Relaxed structures: ZnSe/Zn0.9375Mg0.0625S0.3125Se0.6875 on GaAs(001)

Each layer is strained to the substrate's lattice, and an alloy is one quasirandom cell.

Bulk Zn0.9375Mg0.0625S0.3125Se0.6875, strained in its (001) plane (1 Mg, 5 S, 11 Se and 15 Zn atoms), relaxed in r2SCAN+rVV10:
32
Lattice="7.9917 0 0 0 7.9917 0 0 0 10.973" pbc="T T T"
Zn 4.004 7.989 0.722
Zn 7.98 7.98 0.737
Zn 0.06 4.014 0.783
Zn 3.937 4.008 0.769
Se 2.006 0.011 2.119
Se 5.983 0.008 2.134
S 2.008 3.988 2.12
Se 5.985 3.993 2.127
Zn 2.057 5.936 3.436
Zn 2.006 2.058 3.486
Zn 5.927 5.998 3.503
Zn 5.991 1.998 3.555
S 0.023 1.993 4.793
S 3.978 1.995 4.8
Se 0.01 5.994 4.782
S 3.979 5.994 4.788
Zn 4.004 4.004 6.044
Zn 0.054 0.046 6.13
Zn 7.986 3.942 6.095
Zn 3.947 7.98 6.078
Se 2.013 4.034 7.448
S 2.013 7.933 7.421
Se 5.984 0.015 7.483
Se 5.983 3.989 7.485
Mg 2 1.914 8.838
Zn 2 6.049 8.822
Zn 5.984 2.007 8.916
Zn 5.996 5.993 8.892
Se 4.022 2.011 10.343
Se 7.958 2.008 10.346
Se 0.024 5.992 10.287
Se 3.976 5.993 10.285

A superlattice of the two layers (1 Mg, 9 S, 39 Se and 47 Zn atoms), relaxed in r2SCAN:
96
Lattice="7.9917 0 0 0 7.9917 0 0 0 33.3957" pbc="T T T"
Zn 3.979 0.015 0.632
Zn 0.014 0.066 0.674
Zn 0.003 3.937 0.713
Zn 3.99 3.987 0.661
Se 2.009 0.014 2.088
Se 5.98 0.012 2.059
Se 2.011 3.984 2.103
Se 5.978 3.984 2.093
Zn 2.01 1.994 3.52
Zn 5.978 1.988 3.508
Zn 2 5.998 3.498
Zn 5.991 6.003 3.486
Se 3.998 1.995 4.941
Se 7.987 1.995 4.917
Se 3.999 5.996 4.916
Se 7.988 5.996 4.91
Zn 3.998 4.002 6.344
Zn 7.991 3.997 6.335
Zn 0 7.989 6.338
Zn 3.997 7.984 6.347
Se 1.996 3.996 7.758
Se 5.996 3.996 7.758
Se 1.996 7.989 7.757
Se 5.996 7.989 7.758
Zn 1.999 1.995 9.178
Zn 5.995 1.996 9.175
Zn 1.999 5.994 9.179
Zn 5.996 5.993 9.176
Se 4 1.992 10.593
Se 7.991 1.992 10.592
Se 4 5.996 10.593
Se 7.991 5.997 10.591
Zn -0.001 3.996 11.998
Zn 4 3.995 12.003
Zn 4.006 7.989 12.02
Zn 7.985 7.988 12.017
Se 1.997 3.998 13.408
Se 5.998 3.998 13.418
Se 1.997 7.986 13.421
Se 5.998 7.988 13.452
Zn 1.99 2.001 14.821
Zn 6.006 2.015 14.85
Zn 1.999 5.987 14.834
Zn 5.997 5.975 14.862
Se 3.984 2.019 16.23
Se 0.015 2.016 16.262
Se 0.015 5.974 16.271
Se 3.985 5.973 16.265
Zn 0.007 0.002 17.649
Zn 3.988 0.019 17.621
Zn 0.068 3.993 17.719
Zn 3.932 3.977 17.698
Se 2.01 0.014 19.048
Se 5.981 0.022 19.033
S 2.011 3.976 19.061
Se 5.984 3.973 19.054
Zn 2.008 2.05 20.436
Zn 2.058 5.935 20.371
Zn 5.922 6.003 20.412
Zn 5.99 1.988 20.495
S 0.019 1.991 21.741
Se 0.002 5.996 21.712
S 3.985 5.997 21.724
S 3.982 1.993 21.75
Zn 7.982 3.946 23.043
Zn 4.006 4.008 22.993
Zn 3.952 7.978 23.036
Zn 0.051 0.042 23.079
Se 5.986 0.016 24.447
Se 2.011 4.037 24.399
Se 5.982 3.992 24.445
S 2.011 7.938 24.374
Mg 1.995 1.92 25.793
Zn 2 6.056 25.778
Zn 5.978 2.013 25.886
Zn 5.996 5.995 25.861
Se 4.011 2.008 27.308
Se 7.961 2.006 27.312
Se 0.027 5.995 27.253
Se 3.972 5.998 27.252
Zn 0.069 4.016 28.724
Zn 3.93 4.01 28.71
Zn 4.004 7.99 28.677
Zn 7.978 7.978 28.688
Se 2.004 0.01 30.079
Se 5.983 0.002 30.1
S 2.008 3.992 30.072
Se 5.985 4 30.06
Zn 2.001 2.063 31.449
Zn 2.066 5.933 31.403
Zn 5.992 2.017 31.503
Zn 5.919 5.981 31.472
S 0.013 2.019 32.751
S 3.982 2.017 32.753
Se 0.015 5.981 32.764
S 3.975 5.981 32.776
